Relaxed crystal structures

PrPd3S4 (Pm-3n), relaxed in r2SCAN:
{"group": "Pm-3n", "cell": {"a": 6.753}, "sites": [["Pr", "2a", 0, 0, 0], ["Pd", "6c", 0.25, 0, 0.5], ["S", "8e", 0.25, 0.25, 0.25]]}

ErPd3S4 (Pm-3n), relaxed in r2SCAN:
{"group": "Pm-3n", "cell": {"a": 6.651}, "sites": [["Er", "2a", 0, 0, 0], ["Pd", "6c", 0.25, 0, 0.5], ["S", "8e", 0.25, 0.25, 0.25]]}

Cu3Pd13S7 (R3m), relaxed in r2SCAN:
{"group": "R3m", "cell": {"a": 12.665, "c": 7.645}, "sites": [["Cu", "9b", 0.078, 0.922, 0], ["Pd", "3a", 0, 0, 0.2976], ["Pd", "9b", 0.0821, 0.9179, 0.5784], ["Pd", "9b", 0.1937, 0.8063, 0.1231], ["Pd", "18c", 0.0279, 0.3919, 0.4677], ["S", "3a", 0, 0, 0.7758], ["S", "9b", 0.1664, 0.8336, 0.4094], ["S", "9b", 0.2313, 0.7687, 0.838]]}
